Relaxed structures from a DFT study of an N vacancy near the interface of amorphous Al2O3 on amorphous Si3N4

They can include metastable forms and reference structures, such as a clean host or a free molecule. Learned potentials proposed many of the starting structures, and made any amorphous part.

A periodic cell (Al52N71O78Si54, charge -4, net moment 1 μB), relaxed in r2SCAN:
255
Lattice="11 0 0 0 11 0 0 0 22.616" pbc="T T T"
Si 5.903 1.071 0.006
Si 0.853 6.229 0.179
O 0.098 4.759 0.278
N 4.458 5.065 0.273
N 0.086 10.31 0.38
N 10.797 2.008 0.458
O 0.031 7.587 0.506
Si 6.001 4.427 0.605
Si 10.128 8.941 0.67
Al 1.973 9.934 0.681
N 2.336 3.259 0.857
O 8.666 0.627 1.089
Si 3.207 1.749 1.054
Al 9.028 2.394 1.103
N 2.155 6.091 1.242
N 1.994 0.629 1.323
Si 3.155 4.694 1.292
Si 3.27 7.382 1.436
N 6.896 9.175 1.397
Si 0.339 0.667 1.484
N 6.145 0.704 1.704
N 8.821 6.054 1.687
Si 7.527 10.763 1.934
N 2.45 8.765 2.009
N 9.492 9.04 2.233
N 6.415 4.727 2.314
N 4.651 7.074 2.45
N 4.052 1.895 2.544
Si 5.839 8.402 2.535
Si 8.658 7.521 2.606
Si 8.117 4.776 2.652
N 8.849 3.204 2.755
Si 4.997 0.497 2.968
N 3.675 4.524 2.982
N 10.922 0.356 3.13
N 4.819 9.692 3.073
Si 5.096 5.495 3.162
N 7.086 7.524 3.338
Si 3.164 9.398 3.426
Si 9.694 10.175 3.568
N 8.095 10.856 3.608
Si 3.364 2.965 3.696
N 2.791 0.009 3.93
N 1.664 2.548 3.958
N 9.499 7.284 4.037
Si 1.305 0.878 4.082
N 0.349 4.995 4.153
N 5.639 0.793 4.514
Si 8.845 3.187 4.493
N 8.403 5.04 4.457
Si 10.119 5.881 4.693
Si 7.196 6.481 4.708
N 5.68 5.672 4.797
Si 7.234 0.514 4.963
Si 0.701 3.614 4.964
N 2.72 8.836 5.061
N 10.003 9.563 5.162
N 7.662 2.283 5.328
N 4.027 2.822 5.322
N 10.227 2.853 5.516
Si 9.287 8.034 5.579
Si 2.7 10.523 5.613
N 1.136 0.282 5.727
Si 4.904 1.435 5.883
N 7.581 7.556 5.971
N 10.164 6.723 6.232
N 7.184 10.389 6.321
Si 5.177 5.605 6.429
Si 2.872 7.857 6.42
Si 10.832 10.464 6.382
N 1.514 3.731 6.474
N 3.832 0.319 6.61
Si 3.179 3.469 6.669
N 4.553 7.296 6.674
Si 7.158 3.017 6.856
N 9.692 0.567 7.046
N 3.758 4.998 7.01
Si 7.116 8.739 7.077
N 6.024 1.746 7.196
Si 10.005 2.226 7.196
N 1.76 6.753 7.177
N 6.302 4.534 7.325
Si 0.091 6.518 7.577
Si 8.318 10.757 7.552
N 3.082 9.041 7.742
N 8.717 9.053 7.687
N 0.355 9.444 7.653
N 8.618 3 7.84
N 3.468 2.559 8.106
Si 0.907 3.908 8.085
Si 3.534 0.868 8.223
Si 2.878 5.878 8.191
Si 4.452 8.073 8.199
N 0.264 2.384 8.445
N 10.742 5.059 8.443
N 6.071 8.535 8.488
Si 1.766 9.684 8.62
Si 10.079 8.845 8.658
N 2.048 0.344 8.818
Si 6.244 1.248 8.854
N 7.589 0.165 9.038
N 2.145 4.613 9.02
N 10.531 7.316 9.015
Si 6.096 4.26 9.137
N 3.679 6.947 9.308
N 4.766 0.596 9.412
Si 8.312 3.374 9.528
N 6.713 2.697 9.574
Si 3.26 3.468 9.577
Si 1.173 1.555 9.692
N 7.545 4.983 9.775
N 4.639 4.369 10.001
Si 10.769 5.95 9.971
N 9.841 9.782 10.004
N 1.524 9.138 10.225
Si 6.027 8.478 10.253
Si 8.303 10.37 10.417
N 2.296 2.527 10.626
O 5.951 6.897 10.735
Al 2.97 8.093 10.704
N 4.524 9.171 10.716
N 9.399 2.994 10.764
N 0.25 0.824 10.949
Si 0.257 10.054 10.942
Al 4.546 5.856 11.039
O 0.999 6.061 11.008
Si 4.501 10.872 10.964
O 9.592 5.588 11.063
Si 7.914 5.952 11.147
N 7.333 9.137 11.104
Si 9.817 1.575 11.577
N 8.618 0.425 11.679
O 3.143 0.209 11.811
O 3.396 6.894 11.968
N 5.645 0.329 12.157
Al 2.667 1.819 12.306
Al 9.394 4.086 12.267
O 0.015 9.595 12.427
O 7.76 4.784 12.549
Al 7.602 7.922 12.535
Al 1.117 5.792 12.732
O 4.986 5.194 12.812
Al 7.359 0.149 12.914
O 4.059 2.735 13.103
O 9.861 2.313 13.165
O 10.73 4.686 13.207
O 2.103 4.406 13.361
Al 5.364 1.652 13.451
Al 4.419 7.157 13.46
O 6.268 7.182 13.5
Al 4.96 10.083 13.509
O 1.468 1.697 13.717
O 1.168 7.169 13.719
O 8.97 8.179 13.749
Al 9.958 9.664 13.722
Al 6.592 5.41 13.801
O 7.087 1.669 13.946
Al 0.684 3.352 13.923
O 3.99 8.766 13.892
O 6.682 9.787 13.948
Al 3.782 4.371 13.981
O 8.805 10.862 14.244
O 4.483 0.479 14.487
Al 8.818 1.674 14.805
O 3.863 6.129 14.802
O 0.305 9.817 14.896
Al 1.007 0.508 15.042
Al 0.894 8.15 15.04
O 5.976 4.221 15.148
O 7.919 5.895 15.12
Al 8.839 7.368 15.358
O 8.784 3.354 15.532
Al 7.481 10.182 15.536
O 10.52 1.224 15.715
O 0.573 3.529 15.69
O 3.426 3.63 15.685
O 10.547 7.341 15.97
O 2.338 0.105 16.11
Al 4.257 0.192 16.201
Al 7.501 4.494 16.198
Al 3.127 6.742 16.238
O 2.206 8.253 16.213
O 8.132 8.695 16.306
O 8.178 0.785 16.409
Al 4.994 3.395 16.528
O 6.04 10.601 16.471
O 1.777 5.653 16.571
Al 10.101 3.475 16.714
Al 1.991 3.899 16.684
O 4.891 1.684 16.886
Al 0.195 6.243 17.209
Al 6.644 1.224 17.279
O 6.825 3.091 17.332
Al 2.3 9.705 17.276
Al 9.907 0.744 17.357
O 9.855 5.108 17.375
O 6.822 5.567 17.582
O 4.177 6.774 17.643
O 3.973 10.019 17.557
O 9.567 2.401 18.016
O 9.582 10.092 18.011
O 4.615 4.093 18.109
Al 5.882 6.87 18.235
Al 8.236 8.842 18.184
O 0.495 0.692 18.32
O 1.46 3.39 18.28
O 6.366 8.519 18.254
O 1.351 9.219 18.63
Al 5.43 10.031 18.576
O 6.723 0.306 18.828
Al 6.411 4.168 18.801
O 0.902 6.409 18.808
O 9.021 7.321 18.769
Al 9.196 5.628 19.334
Al 3.681 6.228 19.285
Al 10.945 10.205 19.282
Al 1.335 1.925 19.418
O 8.013 4.331 19.53
O 3.186 1.795 19.643
Al 3.998 3.345 19.633
Al 9.332 2.975 19.729
O 10.409 4.445 19.837
O 2.962 4.798 19.917
O 5.369 6.16 19.859
Al 1.296 7.79 19.875
Al 1.132 4.825 19.971
O 3.107 7.715 20.003
O 8.024 9.296 19.987
O 4.468 10.214 20.083
O 5.671 3.325 20.224
Al 7.883 0.156 20.289
O 9.73 0.053 20.448
O 10.86 8.69 20.402
O 8.062 1.959 20.483
Al 9.216 8.075 20.564
O 1.354 0.579 20.714
Al 3.266 0.395 20.893
O 1.251 3.268 21.017
O 9.097 6.364 21.07
Al 4.066 8.79 21.133
O 1.172 6.323 21.196
O 5.814 8.185 21.383
Al 10.826 0.703 21.603
Al 6.903 2.898 21.569
O 6.759 10.791 21.726
Al 5.259 6.489 21.834
O 2.784 9.804 21.791
Al 7.05 9.109 22.199
O 8.855 8.709 22.261
N 4.171 1.152 22.383
O 6.799 5.813 22.414
O 8.524 3.676 22.54
Al 8.57 5.506 22.527
O 3.875 7.607 22.535
Si 0.872 3.324 22.608

A periodic cell (Al52N71O78Si54, charge -3), relaxed in r2SCAN:
255
Lattice="11 0 0 0 11 0 0 0 22.616" pbc="T T T"
Si 5.928 1.056 0.014
O 0.12 4.694 0.227
Si 0.856 6.18 0.154
N 4.478 5.052 0.253
N 10.805 1.931 0.425
N 0.126 10.229 0.433
O 0.019 7.523 0.507
Si 6.02 4.429 0.611
Si 10.135 8.877 0.703
Al 2.02 9.892 0.696
N 2.36 3.227 0.758
Si 3.226 1.722 1.036
O 8.681 0.59 1.087
Al 9.036 2.361 1.095
N 2.166 6.056 1.204
N 2.009 0.602 1.293
Si 3.167 4.662 1.257
Si 3.28 7.349 1.429
N 6.891 9.158 1.386
Si 0.361 0.628 1.518
N 6.16 0.692 1.707
N 8.835 6.031 1.689
Si 7.535 10.738 1.94
N 2.458 8.723 2.017
N 6.425 4.708 2.309
N 9.492 9.006 2.25
N 4.658 7.043 2.438
N 4.051 1.871 2.532
Si 5.841 8.378 2.528
Si 8.658 7.489 2.623
N 8.862 3.174 2.748
Si 8.131 4.747 2.651
N 3.678 4.489 2.949
Si 5.001 0.474 2.967
N 10.932 0.326 3.146
N 4.821 9.67 3.062
Si 5.097 5.467 3.158
N 7.083 7.501 3.334
Si 3.169 9.371 3.435
Si 9.694 10.144 3.586
N 8.099 10.832 3.611
Si 3.365 2.939 3.692
N 1.662 2.526 3.947
N 2.794 10.985 3.934
Si 1.312 0.857 4.108
N 9.486 7.256 4.055
N 0.349 4.977 4.152
N 5.638 0.77 4.513
Si 8.849 3.157 4.491
N 8.403 5.01 4.452
Si 10.118 5.856 4.705
Si 7.196 6.459 4.708
N 5.677 5.648 4.791
Si 7.235 0.493 4.968
Si 0.701 3.594 4.964
N 2.724 8.81 5.06
N 10.007 9.535 5.172
N 7.662 2.259 5.325
N 4.026 2.801 5.316
N 10.23 2.825 5.512
Si 9.279 8.01 5.599
Si 2.707 10.493 5.624
N 1.143 0.255 5.74
Si 4.906 1.415 5.884
N 7.571 7.535 5.973
N 10.157 6.695 6.242
N 7.184 10.37 6.326
Si 5.176 5.585 6.427
Si 2.869 7.831 6.42
Si 10.832 10.442 6.391
N 1.514 3.705 6.472
N 3.837 0.3 6.615
Si 3.18 3.449 6.668
N 4.552 7.276 6.673
Si 7.158 2.998 6.855
N 9.691 0.546 7.047
N 3.756 4.979 7.005
Si 7.109 8.721 7.08
N 6.026 1.725 7.195
Si 10.006 2.205 7.198
N 1.757 6.731 7.176
N 6.3 4.514 7.32
Si 0.09 6.497 7.583
Si 8.317 10.738 7.558
N 3.075 9.024 7.735
N 8.715 9.03 7.688
N 0.351 9.423 7.661
N 8.619 2.981 7.836
N 3.471 2.541 8.105
Si 0.908 3.887 8.086
Si 3.535 0.851 8.229
Si 2.878 5.859 8.191
Si 4.448 8.058 8.195
N 0.263 2.363 8.447
N 10.743 5.036 8.445
N 6.063 8.526 8.489
Si 1.763 9.667 8.622
Si 10.075 8.823 8.666
N 2.049 0.327 8.823
Si 6.243 1.231 8.857
N 7.593 0.152 9.048
N 2.145 4.594 9.019
N 10.528 7.295 9.018
Si 6.095 4.243 9.134
N 3.676 6.933 9.307
N 4.764 0.583 9.421
Si 8.31 3.354 9.524
N 6.711 2.681 9.572
Si 3.262 3.452 9.576
Si 1.17 1.537 9.697
N 7.547 4.965 9.766
N 4.639 4.356 10.001
Si 10.773 5.93 9.97
N 9.836 9.76 10.013
N 1.52 9.123 10.227
Si 6.017 8.47 10.254
Si 8.301 10.353 10.428
N 2.294 2.513 10.626
O 5.953 6.887 10.731
Al 2.965 8.081 10.701
N 4.516 9.161 10.722
N 9.386 2.967 10.768
Si 0.257 10.036 10.948
N 0.246 0.808 10.957
Al 4.543 5.851 11.029
O 1.004 6.056 11.005
Si 4.495 10.861 10.975
O 9.597 5.56 11.06
Si 7.921 5.927 11.134
N 7.319 9.131 11.109
Si 9.81 1.556 11.587
N 8.63 0.382 11.716
O 3.139 0.201 11.832
O 3.394 6.889 11.969
N 5.633 0.328 12.175
Al 2.662 1.817 12.305
Al 9.396 4.068 12.267
O 0.023 9.573 12.435
O 7.763 4.778 12.547
Al 7.619 7.897 12.498
Al 1.12 5.801 12.727
O 4.994 5.198 12.807
Al 7.342 0.154 12.937
O 4.047 2.743 13.106
O 9.835 2.31 13.174
O 10.736 4.68 13.201
O 2.113 4.429 13.37
Al 4.423 7.174 13.448
Al 5.355 1.667 13.453
O 6.272 7.202 13.479
Al 4.941 10.103 13.54
O 1.461 1.72 13.725
O 1.168 7.167 13.727
O 8.946 8.224 13.738
Al 9.928 9.717 13.698
Al 6.592 5.425 13.782
O 7.075 1.699 13.945
Al 0.712 3.381 13.931
O 3.982 8.773 13.908
Al 3.794 4.386 13.977
O 6.651 9.842 14.019
O 8.79 10.898 14.287
O 4.478 0.509 14.52
Al 8.796 1.716 14.792
O 3.869 6.144 14.795
O 0.279 9.864 14.889
Al 0.991 0.541 15.047
Al 0.869 8.193 15.006
O 5.964 4.245 15.147
O 7.918 5.93 15.105
Al 8.813 7.419 15.343
O 8.755 3.391 15.538
Al 7.466 10.239 15.575
O 10.516 1.286 15.735
O 0.579 3.58 15.702
O 3.42 3.657 15.695
O 10.527 7.377 15.951
O 2.315 0.147 16.133
Al 4.242 0.253 16.23
Al 7.474 4.549 16.194
Al 3.118 6.784 16.206
O 2.182 8.283 16.184
O 8.136 8.745 16.326
O 8.165 0.852 16.44
Al 4.986 3.452 16.545
O 1.785 5.694 16.612
O 6.039 10.657 16.558
Al 10.089 3.511 16.682
Al 1.998 3.94 16.696
O 4.881 1.743 16.927
Al 0.177 6.281 17.177
Al 6.64 1.308 17.325
Al 2.303 9.711 17.253
Al 9.897 0.792 17.355
O 6.794 3.185 17.384
O 9.848 5.135 17.38
O 6.763 5.659 17.513
O 4.152 6.839 17.629
O 3.962 10.051 17.559
O 9.567 2.451 18.026
O 9.611 10.153 18.026
O 4.54 4.169 18.123
Al 5.857 6.966 18.181
Al 8.264 8.899 18.194
O 0.491 0.783 18.347
O 1.476 3.425 18.309
O 6.395 8.586 18.287
Al 5.453 10.098 18.543
O 1.353 9.239 18.614
Al 6.314 4.364 18.827
O 0.786 6.406 18.823
O 9.046 7.389 18.783
O 6.738 0.385 18.872
Al 9.251 5.713 19.333
Al 3.692 6.171 19.25
Al 10.986 10.264 19.278
Al 1.45 1.912 19.394
O 7.946 4.515 19.485
Al 9.087 3.15 19.571
O 3.242 1.784 19.654
Al 4.012 3.353 19.662
O 10.341 4.381 19.841
O 5.404 6.12 19.784
Al 1.091 4.779 19.919
Al 1.289 7.786 19.869
O 2.937 4.779 19.976
O 3.105 7.664 19.987
O 8.098 9.378 19.998
O 4.485 10.197 20.068
O 5.683 3.367 20.221
Al 7.916 0.216 20.304
O 9.796 0.23 20.447
O 10.891 8.759 20.424
O 8.095 2.049 20.475
Al 9.249 8.117 20.574
O 1.38 0.543 20.687
Al 3.308 0.356 20.898
O 1.105 3.123 20.921
O 9.149 6.39 21.074
Al 4.076 8.758 21.102
O 1.141 6.291 21.168
O 5.837 8.165 21.346
Al 6.89 2.917 21.597
Al 10.929 0.512 21.697
O 6.791 10.802 21.724
Al 5.276 6.486 21.85
O 2.8 9.773 21.783
Al 7.056 9.108 22.191
O 8.869 8.715 22.268
N 4.2 1.122 22.375
O 6.822 5.811 22.403
O 8.539 3.671 22.546
Al 8.595 5.506 22.526
O 3.902 7.597 22.531
Si 0.867 3.248 22.56

A periodic cell (Al52N71O78Si54, charge +1), relaxed in r2SCAN:
255
Lattice="11 0 0 0 11 0 0 0 22.616" pbc="T T T"
O 6.769 6.279 0.005
Si 5.892 1.071 0.052
N 4.702 4.835 0.137
Si 0.887 6.109 0.138
O 0.105 4.639 0.239
N 10.786 1.886 0.445
N 0.143 10.164 0.423
O 0.049 7.447 0.531
N 2.399 3.172 0.706
Si 6.257 4.827 0.732
Si 10.158 8.808 0.706
Al 2.042 9.815 0.685
Si 3.236 1.669 1.03
O 8.684 0.42 1.079
N 2.286 5.947 1.085
Si 3.301 4.559 1.176
N 2.033 0.538 1.267
N 6.869 9.116 1.319
Al 9.162 2.04 1.415
Si 3.312 7.287 1.393
Si 0.407 0.538 1.503
N 6.185 0.677 1.716
N 8.884 6.009 1.721
Si 7.497 10.63 1.94
N 2.475 8.638 2.008
N 9.53 8.946 2.261
N 6.511 4.704 2.378
N 4.697 6.966 2.381
N 4.054 1.825 2.524
Si 5.847 8.331 2.481
Si 8.232 4.729 2.713
Si 8.68 7.474 2.664
N 8.909 3.142 2.786
N 3.752 4.434 2.896
Si 5.002 0.43 2.963
N 4.826 9.623 3.027
N 10.908 0.333 3.12
Si 5.118 5.442 3.203
N 7.09 7.498 3.327
Si 3.18 9.318 3.428
Si 9.704 10.101 3.584
N 8.093 10.761 3.597
Si 3.389 2.912 3.684
N 1.685 2.526 3.947
N 2.774 10.94 3.881
Si 1.314 0.86 4.079
N 9.422 7.211 4.126
N 0.382 4.967 4.16
N 5.638 0.718 4.509
Si 8.887 3.123 4.55
N 8.454 4.955 4.49
Si 7.257 6.46 4.71
N 5.72 5.643 4.801
Si 10.174 5.852 4.753
Si 7.234 0.421 4.961
Si 0.738 3.595 4.991
N 2.782 8.798 5.096
N 10.049 9.513 5.161
N 7.698 2.176 5.309
N 4.039 2.79 5.319
N 10.273 2.803 5.538
Si 2.71 10.497 5.575
N 1.161 0.276 5.706
Si 9.308 8.008 5.678
Si 4.906 1.382 5.87
N 7.607 7.47 6.022
N 10.263 6.716 6.258
N 7.212 10.303 6.328
Si 5.226 5.538 6.434
Si 10.886 10.429 6.366
N 1.527 3.726 6.518
Si 2.971 7.837 6.471
N 3.82 0.282 6.592
Si 3.197 3.444 6.685
N 4.656 7.254 6.718
Si 7.182 2.895 6.828
N 3.804 4.963 7.045
N 9.741 0.509 7.055
Si 7.155 8.668 7.099
N 6.048 1.631 7.176
Si 10.055 2.166 7.208
N 1.865 6.734 7.233
N 6.294 4.377 7.266
Si 8.368 10.689 7.536
Si 0.194 6.513 7.601
N 8.806 8.979 7.63
N 0.452 9.424 7.623
N 8.632 2.88 7.833
N 3.196 8.986 7.832
N 3.514 2.525 8.117
Si 0.894 3.925 8.143
Si 3.534 0.83 8.2
Si 2.95 5.834 8.248
Si 4.56 8.004 8.246
N 0.27 2.381 8.486
N 10.708 5.071 8.476
N 6.183 8.441 8.578
Si 10.168 8.855 8.623
Si 1.834 9.651 8.631
N 2.054 0.321 8.809
Si 6.263 1.109 8.822
N 7.612 0.032 9.037
Si 6.046 4.067 9.046
N 10.7 7.371 8.997
N 2.166 4.594 9.076
N 4.768 0.473 9.367
N 3.828 6.885 9.392
Si 8.298 3.253 9.491
N 6.71 2.546 9.571
Si 3.277 3.42 9.596
N 7.51 4.821 9.589
Si 1.198 1.527 9.688
N 4.675 4.307 10.01
Si 10.593 6.027 9.965
N 9.911 9.794 9.969
Si 6.189 8.451 10.314
N 1.611 9.154 10.268
Si 8.384 10.339 10.44
N 2.352 2.438 10.631
Al 3.066 8.119 10.706
N 9.362 3.09 10.826
Si 7.669 5.759 10.905
O 9.223 6.195 10.932
O 6.297 6.761 10.851
N 4.696 9.113 10.864
Si 4.583 10.86 10.945
N 0.278 0.832 10.979
Si 0.299 10.042 10.958
Al 4.569 5.804 11.055
O 0.734 5.903 11.071
N 7.471 9.068 11.215
Si 9.849 1.614 11.567
N 8.652 0.455 11.666
O 3.26 0.103 11.959
O 3.434 6.909 11.954
N 5.675 0.46 12.118
Al 2.643 1.765 12.322
Al 9.224 4.028 12.428
O 7.66 4.992 12.44
O 10.979 9.576 12.428
O 4.965 5.157 12.789
Al 0.941 5.808 12.773
Al 7.349 0.326 12.886
Al 7.276 8.484 12.991
O 3.974 2.777 13.081
O 9.824 2.346 13.192
O 10.552 4.739 13.275
Al 5.353 1.792 13.423
O 1.977 4.448 13.362
Al 4.698 10.279 13.387
Al 4.278 7.296 13.484
O 6.136 7.258 13.482
O 1.417 1.715 13.713
O 1.153 7.21 13.697
Al 9.913 9.738 13.709
Al 6.473 5.5 13.804
O 8.861 8.278 13.792
O 7.087 1.81 13.912
Al 0.606 3.375 13.918
Al 3.677 4.41 13.933
O 3.903 8.897 13.944
O 6.593 9.876 13.907
O 8.727 10.927 14.247
O 4.497 0.626 14.496
Al 8.789 1.732 14.834
O 3.806 6.173 14.763
O 0.246 9.878 14.895
Al 0.971 0.551 15.048
Al 0.858 8.213 14.999
O 5.932 4.275 15.134
O 7.853 5.968 15.061
Al 8.801 7.421 15.378
O 8.732 3.434 15.513
Al 7.446 10.28 15.563
O 10.48 1.284 15.716
O 0.528 3.585 15.695
O 3.375 3.679 15.66
O 10.511 7.384 15.934
O 2.311 0.152 16.104
Al 4.226 0.283 16.2
Al 7.435 4.579 16.167
Al 3.087 6.783 16.212
O 2.161 8.283 16.18
O 8.096 8.776 16.311
O 8.143 0.881 16.422
Al 4.935 3.473 16.511
O 6.021 10.709 16.502
O 1.758 5.693 16.606
Al 10.05 3.555 16.679
Al 1.956 3.938 16.677
O 4.843 1.771 16.939
Al 0.165 6.302 17.169
Al 2.307 9.718 17.237
Al 6.61 1.342 17.304
Al 9.883 0.806 17.351
O 6.765 3.217 17.353
O 9.805 5.177 17.379
O 6.751 5.703 17.494
O 3.967 10.068 17.525
O 4.147 6.854 17.612
O 9.534 2.469 18.002
O 9.564 10.18 18.041
O 4.506 4.216 18.093
Al 5.841 7.012 18.162
Al 8.226 8.932 18.191
O 0.466 0.797 18.33
O 1.458 3.437 18.307
O 6.377 8.633 18.278
Al 5.426 10.137 18.541
O 1.344 9.249 18.594
Al 6.291 4.396 18.766
O 0.761 6.415 18.813
O 9.019 7.428 18.765
O 6.743 0.423 18.861
Al 3.668 6.156 19.211
Al 9.22 5.729 19.274
Al 10.986 10.272 19.258
Al 1.422 1.914 19.389
Al 9.084 3.177 19.536
O 7.912 4.516 19.46
Al 3.957 3.361 19.603
O 3.213 1.791 19.653
O 10.308 4.405 19.835
O 5.395 6.128 19.782
Al 1.279 7.792 19.848
Al 1.065 4.781 19.907
O 2.92 4.782 19.981
O 3.091 7.651 19.96
O 4.447 10.235 20.038
O 8.054 9.389 20.051
O 5.644 3.385 20.161
Al 7.936 0.228 20.286
O 9.785 0.232 20.441
O 10.888 8.771 20.413
O 8.144 2.088 20.531
Al 9.251 8.138 20.547
O 1.363 0.522 20.671
Al 3.277 0.353 20.882
O 1.056 3.099 20.913
O 9.089 6.408 21.021
Al 4.055 8.774 21.044
O 1.107 6.259 21.149
O 5.798 8.249 21.228
Al 6.803 2.867 21.401
Al 10.926 0.455 21.69
Al 5.266 6.548 21.707
O 6.804 10.902 21.729
O 2.785 9.742 21.76
Al 7.049 9.143 22.101
O 8.88 8.647 22.278
N 4.201 1.074 22.367
Al 8.509 5.804 22.542
O 3.933 7.537 22.485
Si 0.872 3.209 22.557
O 7.623 4.066 22.554
